Relaxed point defects in CsCuMgTe2 (I-4m2)

Each is one defect in a periodic cell, named by the atoms that it adds and removes. Nearby atoms may have rearranged, and its site needn't be the most stable one. Unless it was free, the lattice is the bulk crystal's, which may come from another functional.

One Te vacancy (Cs10Cu10Mg10Te19, charge +2), loosely relaxed in r2SCAN:
49
Lattice="6.7006 2.2335 7.9673 6.7006 -6.7006 -7.9673 -2.2335 11.1676 -7.9673" pbc="T T T"
Cu 4.481 1.616 -12.346
Mg 7.175 4.469 -12.255
Te 4.482 0.002 -10.331
Te -0.05 8.935 -10.262
Cs 6.72 -6.664 -7.954
Cs 6.715 -2.201 -8.012
Cs 6.693 6.78 -8.008
Cs 6.73 2.137 -7.88
Cs 2.219 6.739 -7.885
Te 8.898 -4.422 -5.58
Te 4.428 -0.004 -5.593
Te 8.947 -0.01 -5.595
Te 8.977 4.434 -5.612
Te 4.523 4.479 -5.644
Te 0.002 8.894 -5.586
Te 4.469 8.943 -5.545
Cu 6.668 -3.846 -4.393
Mg 8.532 6.709 -4.287
Cu 6.674 0.042 -4.018
Cu 11.195 -0.023 -3.993
Mg 4.451 2.244 -4.002
Cu 2.263 4.449 -3.989
Cu 6.654 4.41 -3.955
Mg 4.527 6.675 -3.965
Mg 4.366 -2.167 -3.929
Mg 8.979 -2.166 -3.926
Cu 2.184 0.014 -3.945
Mg 8.899 2.175 -3.94
Mg 0.082 6.627 -3.932
Cu 2.323 8.869 -3.89
Cu 6.605 8.98 -3.875
Mg 4.419 11.166 -3.905
Te 6.674 -2.223 -2.38
Te 2.239 2.248 -2.369
Te 6.675 2.243 -2.358
Te 11.184 -2.203 -2.313
Te 2.3 6.665 -2.34
Te 6.787 6.67 -2.291
Te 2.155 11.151 -2.244
Cs 4.475 0.03 -0.094
Cs 8.894 0.044 0.024
Cs 4.468 4.45 0.027
Cs 4.483 8.87 -0.014
Cs 8.872 4.384 0.124
Te 11.147 -2.165 2.357
Te 6.626 2.203 2.423
Te 6.72 6.687 2.37
Mg 6.702 4.472 4.002
Cu 4.523 2.297 4.103

One Te vacancy (Cs10Cu10Mg10Te19), relaxed in r2SCAN:
49
Lattice="6.7006 2.2335 7.9673 6.7006 -6.7006 -7.9673 -2.2335 11.1676 -7.9673" pbc="T T T"
Cu 4.477 2.158 -12.123
Mg 2.867 4.47 -11.779
Mg 6.071 4.48 -11.785
Te 4.512 0.089 -10.356
Te -0.086 8.933 -10.357
Cs 6.711 -2.245 -7.965
Cs 11.125 6.688 -8.007
Cs 6.747 2.193 -7.927
Cs 2.204 6.747 -7.919
Cs 6.711 6.741 -7.9
Te 8.929 -4.504 -5.626
Te 4.45 -0.019 -5.6
Te 8.952 -0.008 -5.593
Te 4.507 4.47 -5.621
Te 8.946 4.509 -5.606
Te 4.464 8.94 -5.556
Te 0.004 8.985 -5.6
Cu 6.698 -4.393 -4.176
Mg 4.399 -2.27 -4.006
Mg 8.926 -2.271 -4.017
Cu 2.199 -0.001 -3.985
Cu 6.694 -0.027 -4.003
Cu 11.178 0.013 -3.975
Mg 4.477 2.228 -3.997
Mg 8.955 2.261 -4.009
Cu 2.253 4.462 -3.991
Cu 6.75 4.459 -3.983
Mg 0.066 6.745 -4.004
Cu 6.734 8.909 -3.982
Cu 2.201 8.961 -3.978
Mg 4.638 6.697 -3.95
Mg 4.293 11.169 -3.932
Te 6.665 -2.321 -2.409
Te 11.141 -2.208 -2.367
Te 2.237 2.234 -2.381
Te 6.713 2.196 -2.381
Te 2.328 6.693 -2.396
Te 6.973 6.685 -2.412
Te 1.948 11.177 -2.407
Cs 4.449 -0.004 0.004
Cs 8.921 -0.004 -0.009
Cs 4.501 4.485 -0.033
Cs 4.466 8.957 -0.031
Cs 8.915 4.427 0.058
Te 11.161 -2.271 2.363
Te 6.654 2.23 2.388
Te 6.704 6.72 2.377
Cu 4.408 2.233 3.986
Mg 6.682 4.477 3.989

One Te vacancy (Cs10Cu10Mg10Te19, charge -2), relaxed in r2SCAN:
49
Lattice="6.7006 2.2335 7.9673 6.7006 -6.7006 -7.9673 -2.2335 11.1676 -7.9673" pbc="T T T"
Cs 4.435 4.473 -15.842
Cu 4.45 6.367 -12.208
Mg 2.994 4.312 -11.657
Mg 5.925 4.344 -11.69
Cu 4.4 2.239 -10.872
Te -0.083 8.985 -10.387
Te 4.535 -0.336 -10.247
Cs 6.701 2.201 -7.966
Cs 6.649 6.725 -8.02
Cs 2.223 6.79 -8.011
Cs 6.747 -2.296 -7.904
Cs 2.265 2.222 -7.95
Te 9.03 -4.443 -5.774
Te 8.87 4.554 -5.653
Te 4.482 0.055 -5.604
Te 8.945 0.064 -5.568
Te 4.445 4.535 -5.644
Te 0.034 8.985 -5.606
Te 4.467 8.962 -5.601
Mg 4.424 -2.266 -4.066
Mg 8.903 -2.302 -4.088
Cu 6.726 4.558 -4.059
Cu 6.736 8.953 -4.051
Cu 11.158 -0.172 -4.014
Cu 2.25 0.032 -4.025
Mg 4.509 2.298 -4.011
Mg 9.071 2.396 -3.987
Cu 2.222 4.477 -4.023
Mg 4.626 6.748 -3.96
Mg -0.006 6.778 -3.998
Cu 2.221 8.937 -4.034
Mg 4.298 11.186 -3.96
Cu 6.714 0.068 -3.949
Te 6.974 6.761 -2.464
Te 1.949 11.14 -2.469
Te 11.147 -2.363 -2.425
Te 6.668 -2.195 -2.444
Te 2.248 2.256 -2.415
Te 6.751 2.329 -2.404
Te 2.312 6.688 -2.412
Cs 8.872 -0.027 -0.058
Cs 4.462 0.032 -0.042
Cs 4.528 4.558 -0.04
Cs 4.442 9.012 -0.028
Te 11.066 -2.184 2.241
Te 6.72 2.223 2.333
Te 6.703 6.721 2.351
Cu 4.387 2.137 3.887
Mg 6.689 4.459 3.948

One Te vacancy (Cs10Cu10Mg10Te19, charge -4), relaxed in r2SCAN:
49
Lattice="6.7006 2.2335 7.9673 6.7006 -6.7006 -7.9673 -2.2335 11.1676 -7.9673" pbc="T T T"
Cu 4.446 5.798 -12.453
Mg 5.936 3.833 -11.578
Cu 4.447 1.977 -10.671
Te 0.002 8.952 -10.387
Te 4.587 -0.576 -10.035
Cs 6.58 6.719 -8.182
Cs 2.24 6.695 -8.122
Cs 2.252 2.222 -7.991
Cs 6.705 2.015 -7.875
Cs 11.127 6.689 -7.888
Cs 6.839 -2.323 -7.788
Te 8.589 4.53 -6.058
Te 0.147 8.948 -5.96
Te 4.347 4.543 -5.685
Te 4.509 8.951 -5.659
Te 9.012 -4.409 -5.65
Te 4.466 0.066 -5.561
Te 8.968 0.246 -5.402
Cu 2.198 9.522 -4.54
Cu 6.676 4.57 -4.199
Mg 4.515 -2.277 -4.052
Cu 6.784 8.947 -4.056
Mg 8.919 -2.184 -4.042
Cu 11.193 -0.175 -3.972
Cu 2.255 -0.004 -3.996
Mg 4.46 2.343 -4.007
Cu 2.162 4.431 -4.007
Cu 6.696 0.168 -3.92
Mg 4.483 6.743 -3.943
Mg 9.198 2.877 -3.805
Mg 9.632 5.991 -3.792
Mg -0.088 7.478 -3.561
Te 6.881 6.732 -2.552
Te 2.11 11.139 -2.527
Te 11.179 -2.396 -2.393
Te 6.686 -2.062 -2.353
Te 2.212 2.203 -2.399
Te 6.699 2.424 -2.43
Te 2.267 6.537 -2.311
Cs 4.49 0.158 -0.053
Cs 8.863 -0.01 0.022
Cs 4.421 8.959 -0.03
Cs 4.518 4.607 0.082
Te 11.1 -2.188 2.247
Te 6.751 2.273 2.324
Te 6.676 6.841 2.43
Cu 4.434 2.157 3.919
Mg 6.68 4.549 3.921
Mg 6.672 0.048 3.971

One Te vacancy (Cs10Cu10Mg10Te19, charge -3, atomic moments summing to 0.3 μB), loosely relaxed in r2SCAN:
49
Lattice="6.7006 2.2335 7.9673 6.7006 -6.7006 -7.9673 -2.2335 11.1676 -7.9673" pbc="T T T"
Cu 4.446 5.896 -12.515
Mg 5.934 3.955 -11.669
Cu 4.47 1.99 -10.731
Te -0.05 8.973 -10.394
Te 4.575 -0.52 -10.071
Cs 2.237 6.744 -8.089
Cs 6.613 6.774 -8.087
Cs 6.709 2.064 -7.95
Cs 2.248 2.233 -7.951
Cs 11.126 6.694 -7.888
Cs 6.817 -2.324 -7.783
Te 8.685 4.515 -5.953
Te 0.088 8.925 -5.853
Te 8.999 -4.376 -5.689
Te 4.376 4.544 -5.672
Te 4.488 0.063 -5.567
Te 4.49 8.958 -5.616
Te 8.964 0.198 -5.449
Cu 2.191 9.398 -4.419
Cu 6.691 4.561 -4.156
Mg 4.487 -2.262 -4.038
Mg 8.889 -2.208 -4.039
Cu 11.164 -0.19 -3.974
Cu 2.255 0.027 -4.008
Mg 4.498 2.337 -4.004
Cu 2.202 4.455 -3.984
Cu 6.77 8.946 -4.04
Cu 6.71 0.153 -3.911
Mg 9.189 2.74 -3.858
Mg 4.542 6.741 -3.936
Mg 9.669 6.111 -3.788
Mg -0.071 7.052 -3.811
Te 6.939 6.731 -2.513
Te 2.006 11.143 -2.504
Te 11.162 -2.39 -2.407
Te 6.67 -2.087 -2.372
Te 2.239 2.223 -2.398
Te 6.733 2.426 -2.412
Te 2.299 6.602 -2.337
Cs 4.414 8.973 -0.074
Cs 8.865 0.006 0.034
Cs 4.478 0.135 -0.04
Cs 4.513 4.603 0.061
Te 11.101 -2.141 2.246
Te 6.729 2.289 2.342
Te 6.676 6.839 2.433
Cu 4.407 2.165 3.914
Mg 6.598 0.057 3.988
Mg 6.687 4.538 3.96

One Te vacancy (Cs10Cu10Mg10Te19, charge -1, atomic moments summing to 0.4 μB), loosely relaxed in r2SCAN:
49
Lattice="6.7006 2.2335 7.9673 6.7006 -6.7006 -7.9673 -2.2335 11.1676 -7.9673" pbc="T T T"
Cu 4.464 2.262 -11.892
Cu 4.45 6.675 -11.925
Mg 2.935 4.459 -11.697
Mg 5.991 4.482 -11.705
Te 4.505 -0.061 -10.361
Te -0.088 8.947 -10.375
Cs 2.268 2.207 -7.999
Cs 6.716 2.194 -7.998
Cs 6.691 6.74 -7.954
Cs 11.12 6.678 -7.968
Cs 2.217 6.767 -7.985
Cs 6.7 -2.285 -7.946
Te 8.912 -4.499 -5.644
Te 4.458 0.007 -5.61
Te 8.934 -0.002 -5.607
Te 4.481 4.484 -5.646
Te 8.942 4.498 -5.627
Te 4.457 8.945 -5.585
Te -0.013 8.963 -5.61
Mg 4.416 -2.272 -4.025
Mg 8.895 -2.29 -4.039
Cu 2.207 0 -4.003
Cu 6.697 0.026 -3.975
Cu 11.166 -0.041 -3.983
Mg 4.485 2.252 -4.012
Mg 8.972 2.283 -4.033
Cu 2.237 4.459 -4.02
Cu 6.763 4.501 -4.028
Mg 0.039 6.737 -4.028
Mg 4.627 6.708 -3.968
Cu 6.733 8.913 -4.015
Cu 2.186 8.958 -4.017
Mg 4.297 11.169 -3.955
Te 11.141 -2.281 -2.403
Te 6.662 -2.197 -2.4
Te 2.235 2.235 -2.402
Te 6.718 2.269 -2.396
Te 2.318 6.68 -2.416
Te 6.951 6.71 -2.427
Te 1.964 11.158 -2.431
Cs 4.433 0.012 0.009
Cs 8.935 -0.017 -0.03
Cs 4.49 4.492 -0.025
Cs 4.456 8.975 -0.016
Te 6.678 2.221 2.348
Te 6.705 6.696 2.345
Te 11.153 -2.256 2.35
Cu 4.387 2.189 3.937
Mg 6.679 4.458 3.961

One Te vacancy (Cs10Cu10Mg10Te19, charge +1, atomic moments summing to 0.3 μB), relaxed in r2SCAN:
49
Lattice="6.7006 2.2335 7.9673 6.7006 -6.7006 -7.9673 -2.2335 11.1676 -7.9673" pbc="T T T"
Cu 4.485 1.956 -12.232
Mg 6.293 4.471 -11.908
Te 4.508 0.083 -10.353
Te 8.645 4.472 -10.342
Te -0.1 8.931 -10.335
Cs 6.714 -2.22 -7.988
Cs 6.756 2.157 -7.887
Cs 2.198 6.752 -7.885
Cs 6.723 6.767 -7.891
Te 8.913 -4.491 -5.601
Te 4.44 -0.024 -5.597
Te 8.955 -0.011 -5.588
Te 4.524 4.469 -5.625
Te 8.966 4.494 -5.603
Te 0.009 8.97 -5.595
Te 4.462 8.944 -5.55
Cu 6.687 -4.198 -4.269
Mg 4.374 -2.234 -3.972
Mg 8.939 -2.237 -3.978
Cu 2.187 0.008 -3.97
Cu 6.684 -0.005 -4.012
Cu 11.191 -0.008 -3.992
Mg 4.469 2.229 -3.998
Mg 8.94 2.229 -3.984
Cu 2.265 4.455 -3.986
Cu 6.737 4.454 -3.982
Mg 0.09 6.708 -3.977
Mg 4.634 6.69 -3.961
Cu 6.688 8.928 -3.954
Mg 9.351 6.714 -3.949
Cu 2.234 8.944 -3.948
Mg 4.302 11.169 -3.928
Te 6.659 -2.314 -2.391
Te 2.239 2.24 -2.376
Te 6.709 2.201 -2.378
Te 2.349 6.689 -2.388
Te 6.984 6.68 -2.398
Te 11.148 -2.2 -2.349
Cs 4.452 0.007 -0.015
Cs 8.904 0.016 0
Cs 4.504 4.48 -0.026
Cs 4.476 8.921 -0.042
Cs 8.887 4.399 0.103
Te 11.156 -2.241 2.368
Te 6.628 2.224 2.406
Te 6.714 6.714 2.375
Cu 4.427 2.243 4.022
Mg 6.688 4.479 3.997
Cs 6.668 2.238 7.9

One Te vacancy (Cs10Cu10Mg10Te19, charge +2), loosely relaxed in HSE06:
49
Lattice="6.7006 2.2335 7.9673 6.7006 -6.7006 -7.9673 -2.2335 11.1676 -7.9673" pbc="T T T"
Cu 4.479 1.645 -12.338
Mg 7.161 4.464 -12.254
Te 4.488 0.011 -10.319
Te -0.054 8.938 -10.246
Cs 6.714 -2.198 -8.017
Cs 6.703 6.788 -8.006
Cs 6.739 2.128 -7.873
Cs 2.206 6.748 -7.875
Te 8.914 -4.403 -5.589
Te 4.431 0.002 -5.606
Te 8.938 0.008 -5.605
Te 8.961 4.418 -5.627
Te 4.518 4.486 -5.645
Te 0.018 8.864 -5.611
Te 4.46 8.943 -5.542
Cu 6.667 -3.882 -4.384
Mg 8.535 6.709 -4.294
Cu 6.671 0.034 -4.024
Cu 11.19 -0.015 -4.005
Mg 4.451 2.243 -4.004
Cu 2.257 4.448 -3.99
Mg 4.521 6.674 -3.97
Mg 4.368 -2.167 -3.926
Mg 8.977 -2.163 -3.92
Cu 2.191 0.011 -3.942
Mg 8.898 2.176 -3.934
Cu 6.658 4.406 -3.948
Mg 0.081 6.627 -3.926
Cu 2.315 8.863 -3.882
Cu 6.606 8.992 -3.88
Mg 4.426 11.169 -3.909
Te 6.67 -2.242 -2.362
Te 2.245 2.244 -2.362
Te 6.678 2.225 -2.357
Te 11.182 -2.196 -2.304
Te 2.31 6.659 -2.327
Te 6.77 6.679 -2.303
Te 2.183 11.15 -2.245
Cs 4.478 0.026 -0.101
Cs 0.019 0.036 0.004
Cs 8.896 0.039 0.022
Cs 4.464 4.453 0.028
Cs 4.484 8.87 -0.017
Cs 8.872 4.382 0.13
Te 11.134 -2.161 2.343
Te 6.632 2.205 2.427
Te 6.718 6.699 2.354
Mg 6.704 4.476 4.003
Cu 4.523 2.298 4.114

One Te vacancy (Cs10Cu10Mg10Te19, charge +1, atomic moments summing to 0.3 μB), relaxed in HSE06:
49
Lattice="6.7006 2.2335 7.9673 6.7006 -6.7006 -7.9673 -2.2335 11.1676 -7.9673" pbc="T T T"
Cu 4.491 1.963 -12.228
Mg 6.357 4.471 -11.938
Te 4.515 0.089 -10.34
Te -0.101 8.926 -10.318
Cs 6.717 -2.217 -7.995
Cs 6.758 2.149 -7.881
Cs 2.198 6.752 -7.878
Cs 6.726 6.774 -7.886
Te 8.914 -4.487 -5.601
Te 4.44 -0.015 -5.601
Te 8.945 0.003 -5.595
Te 4.525 4.473 -5.623
Te 8.961 4.494 -5.605
Te 4.46 8.943 -5.561
Te 0.021 8.964 -5.606
Cu 6.678 -4.212 -4.265
Mg 4.374 -2.236 -3.969
Mg 8.935 -2.232 -3.976
Cu 2.189 0.001 -3.963
Cu 6.681 -0.006 -4.014
Cu 11.184 -0.001 -3.999
Mg 4.47 2.229 -3.997
Mg 8.944 2.23 -3.977
Cu 6.737 4.447 -3.972
Cu 2.262 4.458 -3.988
Mg 0.088 6.707 -3.973
Mg 4.627 6.69 -3.962
Mg 9.287 6.71 -3.977
Cu 2.237 8.94 -3.952
Cu 6.681 8.935 -3.96
Mg 4.309 11.169 -3.927
Te 6.657 -2.325 -2.381
Te 2.244 2.241 -2.375
Te 6.713 2.197 -2.376
Te 2.345 6.687 -2.379
Te 6.974 6.682 -2.406
Te 1.957 11.167 -2.374
Te 11.15 -2.195 -2.343
Cs 4.447 0.003 -0.016
Cs 8.904 0.014 0.004
Cs 4.503 4.482 -0.025
Cs 4.479 8.919 -0.039
Cs 8.892 4.4 0.109
Te 11.14 -2.253 2.355
Te 6.632 2.225 2.406
Te 6.712 6.72 2.37
Cu 4.433 2.246 4.031
Mg 6.689 4.481 3.997
Cs 6.669 2.239 7.895

One Te vacancy (Cs10Cu10Mg10Te19), relaxed in HSE06:
49
Lattice="6.7006 2.2335 7.9673 6.7006 -6.7006 -7.9673 -2.2335 11.1676 -7.9673" pbc="T T T"
Cu 4.478 2.162 -12.121
Mg 2.843 4.467 -11.798
Mg 6.092 4.478 -11.8
Te 4.501 0.09 -10.349
Te -0.084 8.93 -10.346
Cs 6.714 -2.241 -7.967
Cs 11.126 6.69 -8.005
Cs 6.754 2.186 -7.923
Cs 2.202 6.746 -7.916
Cs 6.723 6.751 -7.896
Te 8.929 -4.518 -5.617
Te 4.451 -0.012 -5.606
Te 8.941 0.01 -5.593
Te 4.505 4.475 -5.612
Te 8.937 4.515 -5.603
Te 4.462 8.942 -5.57
Te 0.017 8.995 -5.606
Cu 6.689 -4.399 -4.171
Mg 4.399 -2.272 -4.007
Mg 8.925 -2.268 -4.022
Cu 2.203 -0.006 -3.979
Cu 6.69 -0.029 -4
Cu 11.175 0.017 -3.985
Mg 4.481 2.229 -3.995
Mg 8.956 2.262 -4.011
Cu 2.249 4.464 -3.99
Cu 6.754 4.458 -3.974
Mg 0.063 6.743 -4.004
Cu 6.723 8.914 -3.986
Cu 2.206 8.959 -3.984
Mg 4.631 6.698 -3.947
Mg 4.303 11.17 -3.931
Te 6.669 -2.327 -2.398
Te 11.141 -2.204 -2.364
Te 2.243 2.236 -2.384
Te 6.731 2.196 -2.381
Te 2.326 6.691 -2.392
Te 6.987 6.686 -2.427
Te 1.946 11.174 -2.421
Cs 4.438 -0.008 0.011
Cs 8.922 -0.005 -0.003
Cs 4.499 4.488 -0.032
Cs 4.468 8.952 -0.026
Cs 8.916 4.427 0.057
Te 11.139 -2.29 2.355
Te 6.656 2.226 2.39
Te 6.707 6.717 2.369
Cu 4.41 2.233 3.993
Mg 6.684 4.476 3.989

One Te vacancy (Cs10Cu10Mg10Te19, charge -1, atomic moments summing to 0.3 μB), relaxed in HSE06:
49
Lattice="6.7006 2.2335 7.9673 6.7006 -6.7006 -7.9673 -2.2335 11.1676 -7.9673" pbc="T T T"
Cu 4.464 2.246 -11.882
Cu 4.453 6.687 -11.924
Mg 2.936 4.457 -11.703
Mg 5.993 4.482 -11.707
Te -0.081 8.945 -10.372
Te 4.503 -0.071 -10.342
Cs 2.267 2.205 -8.007
Cs 6.718 2.191 -7.999
Cs 11.12 6.679 -7.962
Cs 2.216 6.764 -7.984
Cs 6.704 -2.278 -7.947
Cs 6.701 6.744 -7.949
Te 8.918 -4.521 -5.644
Te 4.457 0.01 -5.614
Te 8.929 0.004 -5.611
Te 4.486 4.494 -5.64
Te 8.934 4.523 -5.623
Te 4.457 8.944 -5.596
Te -0.01 8.987 -5.602
Mg 4.421 -2.272 -4.03
Mg 8.896 -2.286 -4.046
Cu 2.212 -0.005 -4.001
Cu 6.697 0.029 -3.982
Cu 11.164 -0.036 -3.993
Mg 4.488 2.254 -4.01
Mg 8.972 2.28 -4.035
Cu 2.236 4.461 -4.021
Cu 6.768 4.5 -4.021
Mg 0.033 6.733 -4.031
Mg 4.621 6.71 -3.964
Cu 6.724 8.92 -4.023
Cu 2.185 8.957 -4.029
Mg 4.303 11.168 -3.952
Te 6.973 6.712 -2.455
Te 1.952 11.153 -2.454
Te 11.135 -2.274 -2.397
Te 6.662 -2.19 -2.388
Te 2.235 2.236 -2.405
Te 6.729 2.264 -2.391
Te 2.309 6.679 -2.419
Cs 4.42 0.012 0.019
Cs 8.935 -0.015 -0.024
Cs 4.486 4.491 -0.023
Cs 4.455 8.967 -0.012
Te 6.709 6.694 2.341
Te 11.142 -2.287 2.359
Te 6.679 2.213 2.355
Cu 4.385 2.189 3.94
Mg 6.678 4.456 3.96

One Te vacancy (Cs10Cu10Mg10Te19, charge -2), loosely relaxed in HSE06:
49
Lattice="6.7006 2.2335 7.9673 6.7006 -6.7006 -7.9673 -2.2335 11.1676 -7.9673" pbc="T T T"
Cs 4.428 4.475 -15.818
Cu 4.451 6.405 -12.233
Mg 2.997 4.319 -11.67
Mg 5.936 4.359 -11.708
Cu 4.417 2.232 -10.858
Te -0.076 8.974 -10.39
Te 4.536 -0.363 -10.24
Cs 6.675 6.732 -8.013
Cs 2.21 6.798 -8.007
Cs 6.748 -2.315 -7.879
Cs 2.245 2.213 -7.938
Cs 6.726 2.21 -7.947
Te 9.032 -4.405 -5.805
Te 8.892 4.542 -5.654
Te 4.484 0.056 -5.605
Te 8.941 0.064 -5.585
Te 4.452 4.533 -5.636
Te 0.013 8.977 -5.61
Te 4.459 8.964 -5.606
Mg 4.428 -2.268 -4.075
Mg 8.902 -2.301 -4.098
Cu 6.744 4.563 -4.054
Cu 6.736 8.945 -4.065
Cu 11.152 -0.178 -4.026
Cu 2.248 0.03 -4.023
Cu 6.72 0.068 -3.954
Mg 4.511 2.297 -4.008
Mg 9.071 2.382 -3.993
Cu 2.221 4.481 -4.02
Mg -0.018 6.772 -4
Mg 4.618 6.75 -3.962
Cu 2.202 8.95 -4.045
Mg 4.303 11.184 -3.961
Te 1.964 11.139 -2.455
Te 11.144 -2.369 -2.425
Te 6.668 -2.203 -2.448
Te 2.247 2.259 -2.415
Te 6.756 2.33 -2.403
Te 2.308 6.695 -2.416
Te 6.964 6.762 -2.45
Cs 4.451 0.032 -0.024
Cs 8.884 -0.038 -0.047
Cs 4.521 4.544 -0.033
Cs 4.44 9.018 -0.015
Te 11.059 -2.165 2.219
Te 6.713 2.222 2.334
Te 6.703 6.718 2.348
Cu 4.374 2.132 3.887
Mg 6.687 4.453 3.949

One Te vacancy (Cs10Cu10Mg10Te19, charge -3, atomic moments summing to 0.3 μB), loosely relaxed in HSE06:
49
Lattice="6.7006 2.2335 7.9673 6.7006 -6.7006 -7.9673 -2.2335 11.1676 -7.9673" pbc="T T T"
Cu 4.402 6.015 -12.506
Mg 5.871 4.088 -11.577
Cu 4.344 2.127 -10.612
Te -0.036 8.979 -10.402
Te 4.661 -0.452 -10.097
Cs 6.602 6.737 -8.123
Cs 2.192 6.781 -8.034
Cs 6.774 2.077 -7.91
Cs 2.247 2.22 -7.925
Cs 11.125 6.682 -7.861
Cs 6.816 -2.274 -7.779
Te 8.656 4.552 -5.998
Te 9.011 -4.379 -5.743
Te 4.401 4.54 -5.671
Te 0.025 8.923 -5.679
Te 4.471 8.974 -5.654
Te 4.487 0.08 -5.578
Te 9.002 0.24 -5.426
Cu 6.732 4.594 -4.155
Mg 4.48 -2.27 -4.072
Mg 8.897 -2.209 -4.077
Cu 6.76 8.945 -4.097
Cu 2.185 9.003 -4.122
Cu 11.187 -0.169 -3.951
Cu 2.257 0.048 -4.016
Mg 4.517 2.327 -3.992
Cu 2.225 4.484 -4.017
Mg 4.588 6.757 -3.993
Mg 4.353 11.195 -3.983
Cu 6.754 0.145 -3.907
Mg 9.216 2.83 -3.858
Mg -0.026 6.822 -3.93
Mg 9.615 6.182 -3.82
Te 6.935 6.767 -2.525
Te 2.027 11.13 -2.503
Te 11.157 -2.382 -2.403
Te 6.67 -2.104 -2.384
Te 2.244 2.261 -2.394
Te 6.769 2.413 -2.414
Te 2.318 6.652 -2.394
Cs 8.885 0.003 -0.06
Cs 4.424 9.025 -0.056
Cs 4.432 0.068 0.018
Cs 4.507 4.579 -0.006
Te 11.055 -2.145 2.181
Te 6.738 2.242 2.314
Te 6.698 6.733 2.37
Cu 4.352 2.147 3.914
Mg 6.687 4.461 3.96

One Te vacancy (Cs10Cu10Mg10Te19, charge -4), relaxed in HSE06:
49
Lattice="6.7006 2.2335 7.9673 6.7006 -6.7006 -7.9673 -2.2335 11.1676 -7.9673" pbc="T T T"
Cu 4.447 5.859 -12.451
Mg 5.958 3.845 -11.589
Cu 4.45 1.992 -10.637
Te 0.02 8.954 -10.387
Te 4.594 -0.58 -10.014
Cs 6.618 6.715 -8.187
Cs 2.21 6.708 -8.112
Cs 6.726 2.008 -7.873
Cs 11.124 6.689 -7.87
Cs 6.838 -2.32 -7.777
Te 8.625 4.524 -6.063
Te 0.117 8.928 -5.976
Te 9.01 -4.404 -5.677
Te 4.352 4.554 -5.683
Te 4.516 8.956 -5.674
Te 4.477 0.072 -5.565
Te 8.967 0.246 -5.408
Cu 2.183 9.47 -4.527
Cu 6.694 4.588 -4.202
Mg 4.525 -2.281 -4.065
Mg 8.91 -2.196 -4.059
Cu 6.792 8.936 -4.066
Cu 11.191 -0.159 -3.98
Cu 2.254 0.004 -3.994
Mg 4.463 2.344 -4.006
Cu 2.158 4.47 -4.01
Cu 6.716 0.159 -3.91
Mg 4.468 6.765 -3.946
Mg 9.192 2.877 -3.786
Mg 9.619 6.01 -3.793
Mg -0.092 7.477 -3.552
Te 6.858 6.738 -2.539
Te 2.148 11.117 -2.518
Te 11.172 -2.397 -2.407
Te 6.689 -2.097 -2.355
Te 2.211 2.22 -2.4
Te 6.698 2.426 -2.422
Te 2.262 6.554 -2.308
Cs 4.469 0.144 -0.059
Cs 8.871 -0.019 0.016
Cs 8.902 4.437 0.013
Cs 4.421 8.952 -0.021
Cs 4.504 4.614 0.071
Te 11.1 -2.176 2.22
Te 6.746 2.257 2.317
Te 6.672 6.82 2.413
Cu 4.415 2.145 3.919
Mg 6.675 4.534 3.914
Mg 6.685 0.032 3.972
